Relaxed point defects in PdCdSb (F-43m)

Each is one defect in a periodic cell, named by the atoms that it adds and removes. Nearby atoms may have rearranged, and its site needn't be the most stable one. Unless it was free, the lattice is the bulk crystal's, which may come from another functional.

One Pd vacancy (Cd16Pd15Sb16), relaxed in r2SCAN:
47
Lattice="-6.4042 6.4042 -6.4042 6.4042 6.4042 -6.4042 6.4042 -6.4042 -6.4042" pbc="T T T"
Sb 4.789 4.789 -14.394
Pd 3.17 3.17 -12.766
Cd 1.451 1.451 -11.358
Sb 4.818 1.615 -11.193
Cd 8.007 1.608 -11.201
Sb 1.615 4.818 -11.193
Cd 4.796 4.796 -11.205
Cd 1.608 8.007 -11.201
Pd 3.17 0.042 -9.638
Pd 9.638 -0.042 -9.638
Pd 0.042 3.17 -9.638
Pd 6.446 3.234 -9.574
Pd 3.234 6.446 -9.574
Pd -0.042 9.638 -9.638
Cd 1.608 -1.608 -8.007
Sb 4.789 -1.586 -8.019
Cd 8.012 -1.603 -8.012
Cd -1.608 1.608 -8.007
Sb 1.615 1.615 -7.99
Cd 4.796 1.603 -8.012
Sb 8.019 1.586 -8.019
Sb -1.586 4.789 -8.019
Cd 1.603 4.796 -8.012
Sb 4.794 4.794 -8.015
Cd -1.603 8.012 -8.012
Sb 1.586 8.019 -8.019
Pd 3.234 -3.234 -6.446
Pd 0 0 -6.404
Pd 6.404 0 -6.404
Pd -3.234 3.234 -6.446
Pd 3.234 3.234 -6.362
Pd 0 6.404 -6.404
Cd 4.953 4.953 -4.953
Sb 4.794 -4.794 -4.794
Sb 1.615 -1.615 -4.818
Cd 4.796 -1.603 -4.796
Sb -1.615 1.615 -4.818
Cd 1.608 1.608 -4.801
Sb 4.789 1.586 -4.789
Sb -4.794 4.794 -4.794
Cd -1.603 4.796 -4.796
Sb 1.586 4.789 -4.789
Pd 3.17 -0.042 -3.17
Pd -0.042 3.17 -3.17
Sb 1.611 1.611 -1.611
Cd 1.451 -1.451 -1.451
Cd -1.451 1.451 -1.451

One Cd vacancy (Cd15Pd16Sb16), relaxed in r2SCAN:
47
Lattice="-6.4042 6.4042 -6.4042 6.4042 6.4042 -6.4042 6.4042 -6.4042 -6.4042" pbc="T T T"
Cd 4.803 1.613 -14.409
Cd 1.613 4.803 -14.409
Sb 4.801 4.801 -14.408
Sb 1.601 1.601 -14.342
Pd 0.003 0.003 -12.805
Pd 6.395 0.012 -12.797
Pd 3.199 3.199 -12.805
Pd 9.615 3.19 -12.797
Pd 0.012 6.395 -12.797
Pd 3.19 9.615 -12.797
Cd 4.803 -1.601 -11.196
Sb 1.601 -1.534 -11.207
Sb -1.534 1.601 -11.207
Sb 4.736 1.601 -11.207
Cd 8.005 1.601 -11.207
Sb 1.601 4.736 -11.207
Cd -1.601 4.803 -11.196
Cd 4.803 4.803 -11.219
Cd 1.601 8.005 -11.207
Pd 3.199 0.003 -9.609
Pd 9.615 0.012 -9.618
Pd 0.003 3.199 -9.609
Pd 6.395 3.19 -9.618
Pd 3.19 6.395 -9.618
Pd 0.012 9.615 -9.618
Sb 1.601 1.601 -8.072
Cd 1.613 -1.601 -8.006
Sb 4.801 -1.599 -8.007
Cd -1.601 1.613 -8.006
Cd 4.803 1.59 -8.006
Sb 8.005 1.601 -8.005
Sb -1.599 4.801 -8.007
Cd 1.59 4.803 -8.006
Sb 4.805 4.805 -8.003
Cd 7.994 4.804 -8.005
Sb 1.601 8.005 -8.005
Cd 4.804 7.994 -8.005
Pd 0.012 0.012 -6.413
Pd 3.19 3.19 -6.413
Sb 1.601 -1.601 -4.803
Sb -1.601 1.601 -4.803
Cd 1.601 1.601 -4.803
Sb 4.803 1.601 -4.803
Sb 1.601 4.803 -4.803
Cd 4.804 4.804 -4.815
Pd 3.19 0.012 -3.193
Pd 0.012 3.19 -3.193

One Sb vacancy (Cd16Pd16Sb15), relaxed in r2SCAN:
47
Lattice="-6.4042 6.4042 -6.4042 6.4042 6.4042 -6.4042 6.4042 -6.4042 -6.4042" pbc="T T T"
Pd 6.382 3.224 -16.016
Pd 3.224 6.382 -16.016
Sb 1.598 1.598 -14.394
Sb 4.803 4.803 -14.409
Pd 3.224 3.224 -12.803
Pd 6.382 6.382 -12.803
Pd 0.123 0.123 -12.685
Cd 8.102 1.504 -11.304
Cd 1.504 8.102 -11.304
Sb 1.598 -1.586 -11.21
Sb -1.586 1.598 -11.21
Sb 4.818 1.604 -11.205
Sb 1.604 4.818 -11.205
Sb 8.003 4.788 -11.205
Sb 4.788 8.003 -11.205
Cd 1.698 1.698 -11.111
Cd 4.803 4.803 -11.052
Pd 6.527 3.079 -9.729
Pd 3.079 6.527 -9.729
Pd 6.382 -3.208 -9.584
Pd 3.224 0.006 -9.584
Pd 0.006 3.224 -9.584
Pd -3.208 6.382 -9.584
Cd 1.601 -1.601 -8.005
Sb 4.803 -1.601 -8.005
Cd 8.005 -1.601 -8.005
Cd -1.601 1.601 -8.005
Sb 1.604 1.604 -7.99
Sb 8.003 1.604 -8.021
Cd 4.803 1.757 -8.005
Sb -1.601 4.803 -8.005
Cd 1.757 4.803 -8.005
Cd 7.849 4.803 -8.005
Cd 4.803 7.849 -8.005
Cd -1.601 8.005 -8.005
Sb 1.604 8.003 -8.021
Pd 3.224 -3.208 -6.426
Pd 6.382 0.006 -6.426
Pd -3.208 3.224 -6.426
Pd 0.006 6.382 -6.426
Pd 3.079 3.079 -6.281
Cd 4.803 4.803 -4.959
Cd 4.803 -1.601 -4.803
Sb 4.788 1.604 -4.806
Cd -1.601 4.803 -4.803
Sb 1.604 4.788 -4.806
Cd 1.504 1.504 -4.706
